Relaxed structures from a DFT study of an adlayer of atomic Cl on Al/Ni-terminated NiAl(110)

They can include metastable forms and reference structures, such as a clean host or a free molecule. Learned potentials proposed many of the starting structures, and made any amorphous part.

A slab (Al32Cl9Ni32), relaxed in rev-vdW-DF2 with the first 32 atoms held:
73
Lattice="9.9787 0 0 -3.3262 9.408 0 0 0 22.5" pbc="T T F"
Ni 0 0 6
Al 2.495 0 6
Ni 4.989 0 6
Al 7.484 0 6
Al -0.832 2.352 6
Ni 1.663 2.352 6
Al 4.158 2.352 6
Ni 6.652 2.352 6
Ni -1.663 4.704 6
Al 0.832 4.704 6
Ni 3.326 4.704 6
Al 5.821 4.704 6
Al -2.495 7.056 6
Ni 0 7.056 6
Al 2.495 7.056 6
Ni 4.989 7.056 6
Al 0.832 1.176 8.037
Ni 3.326 1.176 8.037
Al 5.821 1.176 8.037
Ni 8.316 1.176 8.037
Ni 0 3.528 8.037
Al 2.495 3.528 8.037
Ni 4.989 3.528 8.037
Al 7.484 3.528 8.037
Al -0.832 5.88 8.037
Ni 1.663 5.88 8.037
Al 4.158 5.88 8.037
Ni 6.653 5.88 8.037
Ni -1.663 8.232 8.037
Al 0.832 8.232 8.037
Ni 3.326 8.232 8.037
Al 5.821 8.232 8.037
Al 2.494 0.001 9.979
Al 7.485 0.001 9.988
Al -0.83 2.35 10.007
Al 4.155 2.372 10
Al 0.828 4.703 10.009
Al 5.818 4.704 10.05
Al 7.483 7.04 10.001
Al 2.49 7.059 10.004
Ni 0.028 0.004 10.117
Ni 4.966 0.006 10.105
Ni 6.668 2.377 10.135
Ni 4.973 7.032 10.133
Ni 1.667 2.362 10.169
Ni -1.655 4.694 10.17
Ni 3.311 4.715 10.168
Ni -0.014 7.042 10.158
Ni 3.31 1.175 11.852
Ni 8.297 1.172 11.87
Ni 5.005 3.488 11.934
Ni -0.088 3.576 11.903
Ni 1.74 5.837 11.898
Ni 6.627 5.92 11.932
Ni -1.639 8.232 11.857
Ni 3.341 8.237 11.862
Al 5.824 1.197 12.113
Al 5.816 8.212 12.113
Al 0.794 1.192 12.219
Al 0.87 8.219 12.182
Al 2.467 3.536 12.269
Al 7.451 3.512 12.331
Al -0.818 5.88 12.27
Al 4.181 5.897 12.324
Cl 2.401 0.058 13.788
Cl 9.087 0.169 13.945
Cl 0.863 6.438 13.945
Cl 0.759 3.001 13.957
Cl 3.994 3.128 13.964
Cl 7.619 6.305 13.963
Cl 2.437 9.252 13.951
Cl 7.339 3.06 14.467
Cl 4.259 6.376 14.455

A slab (Al32Cl9Ni32), relaxed in rev-vdW-DF2 with the first 32 atoms held:
73
Lattice="9.9787 0 0 -3.3262 9.408 0 0 0 22.5" pbc="T T F"
Ni 0 0 6
Al 2.495 0 6
Ni 4.989 0 6
Al 7.484 0 6
Al -0.832 2.352 6
Ni 1.663 2.352 6
Al 4.158 2.352 6
Ni 6.652 2.352 6
Ni -1.663 4.704 6
Al 0.832 4.704 6
Ni 3.326 4.704 6
Al 5.821 4.704 6
Al -2.495 7.056 6
Ni 0 7.056 6
Al 2.495 7.056 6
Ni 4.989 7.056 6
Al 0.832 1.176 8.037
Ni 3.326 1.176 8.037
Al 5.821 1.176 8.037
Ni 8.316 1.176 8.037
Ni 0 3.528 8.037
Al 2.495 3.528 8.037
Ni 4.989 3.528 8.037
Al 7.484 3.528 8.037
Al -0.832 5.88 8.037
Ni 1.663 5.88 8.037
Al 4.158 5.88 8.037
Ni 6.653 5.88 8.037
Ni -1.663 8.232 8.037
Al 0.832 8.232 8.037
Ni 3.326 8.232 8.037
Al 5.821 8.232 8.037
Al 2.496 -0.001 10.05
Al 7.485 0 10.009
Al 4.159 2.333 10
Al 9.144 2.353 10.006
Al 0.83 4.703 9.988
Al 5.821 4.704 9.979
Al -2.494 7.073 10.002
Al 2.499 7.054 10.006
Ni 1.646 2.327 10.136
Ni 3.35 4.7 10.107
Ni 8.288 4.701 10.115
Ni 0.016 7.079 10.134
Ni 9.968 0.01 10.17
Ni 6.646 2.342 10.167
Ni 5.002 7.069 10.159
Ni 1.676 9.398 10.169
Ni 8.4 1.129 11.902
Ni 3.308 1.214 11.934
Ni 0.018 3.529 11.869
Ni 5.004 3.532 11.853
Ni 1.648 5.874 11.863
Ni 6.628 5.88 11.858
Ni -1.639 8.191 11.934
Ni 3.248 8.278 11.901
Al 2.49 3.506 12.113
Al -0.827 5.898 12.113
Al 7.518 3.513 12.213
Al 4.118 5.892 12.19
Al 0.863 1.191 12.331
Al 5.844 1.172 12.268
Al 0.808 8.214 12.324
Al 5.806 8.235 12.271
Cl 5.886 4.657 13.79
Cl -0.79 4.534 13.946
Cl 4.121 7.67 13.949
Cl 4.315 1.582 13.964
Cl 7.548 1.704 13.955
Cl 2.532 4.859 13.952
Cl -2.633 7.802 13.964
Cl 0.968 1.644 14.467
Cl 0.727 7.742 14.456

A slab (Al32Cl10Ni32), relaxed in rev-vdW-DF2 with the first 32 atoms held:
74
Lattice="9.9787 0 0 -3.3262 9.408 0 0 0 22.5" pbc="T T F"
Ni 0 0 6
Al 2.495 0 6
Ni 4.989 0 6
Al 7.484 0 6
Al -0.832 2.352 6
Ni 1.663 2.352 6
Al 4.158 2.352 6
Ni 6.652 2.352 6
Ni -1.663 4.704 6
Al 0.832 4.704 6
Ni 3.326 4.704 6
Al 5.821 4.704 6
Al -2.495 7.056 6
Ni 0 7.056 6
Al 2.495 7.056 6
Ni 4.989 7.056 6
Al 0.832 1.176 8.037
Ni 3.326 1.176 8.037
Al 5.821 1.176 8.037
Ni 8.316 1.176 8.037
Ni 0 3.528 8.037
Al 2.495 3.528 8.037
Ni 4.989 3.528 8.037
Al 7.484 3.528 8.037
Al -0.832 5.88 8.037
Ni 1.663 5.88 8.037
Al 4.158 5.88 8.037
Ni 6.653 5.88 8.037
Ni -1.663 8.232 8.037
Al 0.832 8.232 8.037
Ni 3.326 8.232 8.037
Al 5.821 8.232 8.037
Al 2.492 0.008 9.994
Al 4.138 2.317 10.002
Al 9.109 2.37 10.013
Al 0.84 4.731 10.016
Al 5.835 4.665 10.001
Al -2.467 7.087 9.997
Al 2.506 7.064 10.002
Al 4.132 9.387 10.013
Ni 9.937 0.041 10.12
Ni 6.617 2.307 10.128
Ni 1.612 2.371 10.111
Ni -1.637 4.733 10.103
Ni 3.356 4.666 10.107
Ni 5.022 7.033 10.098
Ni 0.024 7.092 10.238
Ni 5.003 0.017 10.337
Ni 6.625 5.925 11.827
Ni 3.328 1.106 11.893
Ni 8.243 1.166 11.903
Ni 4.991 3.439 11.886
Ni -0.043 3.576 11.903
Ni 1.693 5.938 11.885
Ni 3.278 8.218 11.917
Ni -1.638 8.271 11.883
Al 0.74 1.218 12.188
Al 2.472 3.503 12.153
Al 7.483 3.557 12.153
Al 4.2 5.832 12.16
Al 5.806 8.238 12.17
Al -0.839 5.886 12.288
Al 0.813 8.217 12.515
Al 5.789 1.164 12.756
Cl 2.34 1.793 13.846
Cl 2.637 5.062 13.872
Cl 7.182 5.245 13.889
Cl 4.358 7.525 13.908
Cl -2.711 8.722 13.927
Cl 7.754 1.321 14.085
Cl 5.13 3.026 14.094
Cl -0.144 3.595 14.105
Cl -0.097 6.797 14.243
Cl 1.613 9.262 14.48

A slab (Al32Cl10Ni32), relaxed in rev-vdW-DF2 with the first 32 atoms held:
74
Lattice="9.9787 0 0 -3.3262 9.408 0 0 0 22.5" pbc="T T F"
Ni 0 0 6
Al 2.495 0 6
Ni 4.989 0 6
Al 7.484 0 6
Al -0.832 2.352 6
Ni 1.663 2.352 6
Al 4.158 2.352 6
Ni 6.652 2.352 6
Ni -1.663 4.704 6
Al 0.832 4.704 6
Ni 3.326 4.704 6
Al 5.821 4.704 6
Al -2.495 7.056 6
Ni 0 7.056 6
Al 2.495 7.056 6
Ni 4.989 7.056 6
Al 0.832 1.176 8.037
Ni 3.326 1.176 8.037
Al 5.821 1.176 8.037
Ni 8.316 1.176 8.037
Ni 0 3.528 8.037
Al 2.495 3.528 8.037
Ni 4.989 3.528 8.037
Al 7.484 3.528 8.037
Al -0.832 5.88 8.037
Ni 1.663 5.88 8.037
Al 4.158 5.88 8.037
Ni 6.653 5.88 8.037
Ni -1.663 8.232 8.037
Al 0.832 8.232 8.037
Ni 3.326 8.232 8.037
Al 5.821 8.232 8.037
Al 2.455 0.001 10.001
Al -0.802 2.322 10.015
Al 4.179 2.389 9.998
Al 0.854 4.721 10.017
Al 5.83 4.706 9.995
Al 7.459 7.027 10.001
Al 2.5 7.07 10.003
Al 4.148 9.379 10.013
Ni 4.958 0.023 10.098
Ni 6.707 2.328 10.123
Ni 1.681 2.385 10.104
Ni -1.629 4.661 10.113
Ni -0.045 7.072 10.107
Ni 6.623 9.362 10.129
Ni 3.354 4.74 10.235
Ni 5.004 7.077 10.338
Ni 3.378 1.163 11.829
Ni 8.337 1.101 11.908
Ni 0.061 3.504 11.905
Ni 5.022 3.567 11.883
Ni 1.708 5.928 11.885
Ni 6.588 5.861 11.895
Ni -1.747 8.204 11.887
Ni 3.332 8.184 11.918
Al 0.863 1.187 12.159
Al 5.832 1.166 12.169
Al 7.558 3.458 12.194
Al -0.846 5.851 12.154
Al 0.772 8.254 12.16
Al 2.509 3.523 12.28
Al 4.152 5.863 12.512
Al 5.822 8.2 12.772
Cl 7.564 5.162 13.85
Cl 2.562 1.47 13.894
Cl 5.805 2.705 13.928
Cl 0.563 6.525 13.876
Cl 2.309 8.969 13.905
Cl 8.623 0.691 14.095
Cl 0.103 3.407 14.107
Cl -2.183 8.209 14.098
Cl 3.11 4.533 14.235
Cl 4.87 6.958 14.489

A slab (Al32Cl10Ni32), relaxed in rev-vdW-DF2 with the first 32 atoms held:
74
Lattice="9.9787 0 0 -3.3262 9.408 0 0 0 22.5" pbc="T T F"
Ni 0 0 6
Al 2.495 0 6
Ni 4.989 0 6
Al 7.484 0 6
Al -0.832 2.352 6
Ni 1.663 2.352 6
Al 4.158 2.352 6
Ni 6.652 2.352 6
Ni -1.663 4.704 6
Al 0.832 4.704 6
Ni 3.326 4.704 6
Al 5.821 4.704 6
Al -2.495 7.056 6
Ni 0 7.056 6
Al 2.495 7.056 6
Ni 4.989 7.056 6
Al 0.832 1.176 8.037
Ni 3.326 1.176 8.037
Al 5.821 1.176 8.037
Ni 8.316 1.176 8.037
Ni 0 3.528 8.037
Al 2.495 3.528 8.037
Ni 4.989 3.528 8.037
Al 7.484 3.528 8.037
Al -0.832 5.88 8.037
Ni 1.663 5.88 8.037
Al 4.158 5.88 8.037
Ni 6.653 5.88 8.037
Ni -1.663 8.232 8.037
Al 0.832 8.232 8.037
Ni 3.326 8.232 8.037
Al 5.821 8.232 8.037
Al 4.137 2.317 10.011
Al 9.117 2.373 9.998
Al 0.852 4.739 10.011
Al 5.85 4.684 9.997
Al -2.469 7.087 10.011
Al 2.49 7.059 10.01
Al -0.828 9.406 10.01
Al 4.132 9.377 10.011
Ni 9.943 0.032 10.109
Ni 6.605 2.286 10.088
Ni 1.621 2.375 10.109
Ni 3.368 4.681 10.109
Ni -1.617 4.771 10.088
Ni 5.025 7.025 10.109
Ni 4.991 0.004 10.347
Ni -0.003 7.053 10.345
Ni 3.325 1.123 11.914
Ni 8.256 1.179 11.878
Ni 5.01 3.474 11.878
Ni -0.022 3.583 11.878
Ni 1.663 5.935 11.914
Ni 6.71 5.878 11.878
Ni 3.275 8.213 11.913
Ni -1.613 8.251 11.913
Al 7.483 3.529 12.013
Al 2.494 3.528 12.145
Al 5.82 8.233 12.145
Al 0.767 1.221 12.164
Al 4.22 5.836 12.164
Al 0.831 8.233 12.565
Al 5.843 1.209 12.687
Al -0.856 5.848 12.687
Cl 2.359 1.938 13.884
Cl 2.63 5.119 13.884
Cl 4.366 7.574 13.883
Cl -2.704 8.891 13.883
Cl 7.864 1.349 14.066
Cl 5.304 3.162 14.066
Cl -0.318 3.896 14.066
Cl 7.101 5.709 14.066
Cl 5.011 0.032 14.458
Cl -0.023 7.025 14.457

A slab (Al32Cl12Ni32), relaxed in rev-vdW-DF2 with the first 32 atoms held:
76
Lattice="9.9787 0 0 -3.3262 9.408 0 0 0 22.5" pbc="T T F"
Ni 0 0 6
Al 2.495 0 6
Ni 4.989 0 6
Al 7.484 0 6
Al -0.832 2.352 6
Ni 1.663 2.352 6
Al 4.158 2.352 6
Ni 6.652 2.352 6
Ni -1.663 4.704 6
Al 0.832 4.704 6
Ni 3.326 4.704 6
Al 5.821 4.704 6
Al -2.495 7.056 6
Ni 0 7.056 6
Al 2.495 7.056 6
Ni 4.989 7.056 6
Al 0.832 1.176 8.037
Ni 3.326 1.176 8.037
Al 5.821 1.176 8.037
Ni 8.316 1.176 8.037
Ni 0 3.528 8.037
Al 2.495 3.528 8.037
Ni 4.989 3.528 8.037
Al 7.484 3.528 8.037
Al -0.832 5.88 8.037
Ni 1.663 5.88 8.037
Al 4.158 5.88 8.037
Ni 6.653 5.88 8.037
Ni -1.663 8.232 8.037
Al 0.832 8.232 8.037
Ni 3.326 8.232 8.037
Al 5.821 8.232 8.037
Al -0.826 2.348 10.019
Al 4.163 2.348 9.964
Al 0.837 4.7 10.024
Al 5.826 4.701 9.963
Al -2.49 7.052 9.964
Al 2.5 7.052 10.019
Al -0.827 9.405 9.963
Al 4.163 9.404 10.024
Ni 0.001 -0.001 10.173
Ni 6.663 2.345 10.155
Ni 1.664 2.351 10.173
Ni -1.653 4.696 10.155
Ni 3.328 4.703 10.173
Ni 0.011 7.049 10.156
Ni 4.991 7.054 10.172
Ni 1.674 9.4 10.156
Ni 3.455 1.082 11.815
Ni 5.12 3.438 11.815
Ni 6.782 5.787 11.815
Ni -1.532 8.142 11.815
Ni 8.239 1.238 11.902
Ni -0.084 3.579 11.902
Ni 1.588 5.943 11.902
Ni 3.242 8.282 11.902
Al 0.93 1.107 12.214
Al 2.598 3.455 12.208
Al 4.255 5.811 12.215
Al 5.924 8.159 12.208
Al 5.815 1.181 12.502
Al 7.476 3.534 12.517
Al -0.837 5.884 12.502
Al 0.823 8.238 12.518
Cl -0.442 2.077 13.745
Cl 1.222 4.428 13.725
Cl 2.884 6.781 13.748
Cl 4.548 9.132 13.725
Cl 2.628 1.669 13.805
Cl 4.292 4.021 13.805
Cl 5.955 6.373 13.805
Cl -2.361 8.725 13.805
Cl 5.606 1.327 14.71
Cl 7.263 3.683 14.725
Cl -1.047 6.03 14.709
Cl 0.61 8.386 14.726

A slab (Al32Cl12Ni32), relaxed in rev-vdW-DF2 with the first 32 atoms held:
76
Lattice="9.9787 0 0 -3.3262 9.408 0 0 0 22.5" pbc="T T F"
Ni 0 0 6
Al 2.495 0 6
Ni 4.989 0 6
Al 7.484 0 6
Al -0.832 2.352 6
Ni 1.663 2.352 6
Al 4.158 2.352 6
Ni 6.652 2.352 6
Ni -1.663 4.704 6
Al 0.832 4.704 6
Ni 3.326 4.704 6
Al 5.821 4.704 6
Al -2.495 7.056 6
Ni 0 7.056 6
Al 2.495 7.056 6
Ni 4.989 7.056 6
Al 0.832 1.176 8.037
Ni 3.326 1.176 8.037
Al 5.821 1.176 8.037
Ni 8.316 1.176 8.037
Ni 0 3.528 8.037
Al 2.495 3.528 8.037
Ni 4.989 3.528 8.037
Al 7.484 3.528 8.037
Al -0.832 5.88 8.037
Ni 1.663 5.88 8.037
Al 4.158 5.88 8.037
Ni 6.653 5.88 8.037
Ni -1.663 8.232 8.037
Al 0.832 8.232 8.037
Ni 3.326 8.232 8.037
Al 5.821 8.232 8.037
Al 2.477 0.013 10.012
Al 7.466 0.013 10.012
Al -0.813 2.339 10.012
Al 4.177 2.339 10.012
Al 0.813 4.717 10.012
Al 5.803 4.717 10.012
Al -2.476 7.043 10.012
Al 2.514 7.043 10.012
Ni 1.702 2.406 10.145
Ni 6.691 2.406 10.145
Ni 3.288 4.649 10.145
Ni 8.277 4.649 10.145
Ni 0.039 7.111 10.145
Ni 5.028 7.11 10.145
Ni 1.625 9.354 10.145
Ni 6.614 9.354 10.144
Ni 3.325 1.178 11.92
Ni 8.316 1.174 11.92
Ni -0.002 3.528 11.92
Ni 4.992 3.528 11.92
Ni 1.664 5.878 11.92
Ni 6.652 5.882 11.92
Ni -1.662 8.232 11.92
Ni 3.326 8.232 11.92
Al 0.831 1.176 12.006
Al 5.821 1.176 12.007
Al -0.832 5.88 12.006
Al 4.158 5.88 12.006
Al 2.495 3.528 12.482
Al 7.485 3.528 12.483
Al 0.832 8.232 12.48
Al 5.821 8.232 12.484
Cl 2.006 0.341 13.712
Cl 7 0.346 13.712
Cl -0.344 2.011 13.711
Cl 4.642 2.006 13.712
Cl 5.333 5.045 13.711
Cl 0.348 5.051 13.712
Cl -2.01 6.711 13.711
Cl 2.983 6.714 13.712
Cl 2.493 3.526 14.721
Cl 7.485 3.53 14.722
Cl 0.833 8.234 14.72
Cl 5.82 8.231 14.723

A slab (Al32Cl12Ni32), relaxed in rev-vdW-DF2 with the first 32 atoms held:
76
Lattice="9.9787 0 0 -3.3262 9.408 0 0 0 22.5" pbc="T T F"
Ni 0 0 6
Al 2.495 0 6
Ni 4.989 0 6
Al 7.484 0 6
Al -0.832 2.352 6
Ni 1.663 2.352 6
Al 4.158 2.352 6
Ni 6.652 2.352 6
Ni -1.663 4.704 6
Al 0.832 4.704 6
Ni 3.326 4.704 6
Al 5.821 4.704 6
Al -2.495 7.056 6
Ni 0 7.056 6
Al 2.495 7.056 6
Ni 4.989 7.056 6
Al 0.832 1.176 8.037
Ni 3.326 1.176 8.037
Al 5.821 1.176 8.037
Ni 8.316 1.176 8.037
Ni 0 3.528 8.037
Al 2.495 3.528 8.037
Ni 4.989 3.528 8.037
Al 7.484 3.528 8.037
Al -0.832 5.88 8.037
Ni 1.663 5.88 8.037
Al 4.158 5.88 8.037
Ni 6.653 5.88 8.037
Ni -1.663 8.232 8.037
Al 0.832 8.232 8.037
Ni 3.326 8.232 8.037
Al 5.821 8.232 8.037
Al 2.491 0.003 10
Al 7.465 0.013 9.982
Al 4.154 2.354 10.002
Al 9.128 2.365 9.982
Al 0.813 4.717 9.982
Al 5.817 4.707 10
Al 2.476 7.069 9.982
Al 7.48 7.059 10.002
Ni 9.963 0.011 10.145
Ni 1.648 2.362 10.145
Ni 3.312 4.714 10.145
Ni 4.975 7.066 10.145
Ni 4.974 0.011 10.19
Ni 6.637 2.363 10.188
Ni 8.3 4.715 10.187
Ni -0.015 7.066 10.188
Ni 3.366 1.146 11.86
Ni 8.155 1.29 11.852
Ni 5.033 3.5 11.86
Ni -0.161 3.642 11.852
Ni 6.695 5.849 11.86
Ni 1.504 5.992 11.852
Ni -1.621 8.204 11.859
Ni 3.168 8.345 11.852
Al 0.746 1.236 12.168
Al 2.41 3.588 12.167
Al 4.073 5.939 12.168
Al 5.736 8.293 12.167
Al 5.786 1.2 12.689
Al 7.45 3.552 12.692
Al -0.866 5.903 12.688
Al 0.798 8.256 12.682
Cl 2.131 0.256 13.743
Cl 3.797 2.606 13.74
Cl 5.459 4.958 13.743
Cl 7.123 7.31 13.738
Cl 9.085 0.631 13.806
Cl 0.77 2.984 13.805
Cl 2.434 5.334 13.806
Cl 4.097 7.686 13.806
Cl 0.08 6.999 14.544
Cl 1.742 9.35 14.545
Cl 6.731 2.294 14.55
Cl -1.585 4.647 14.551
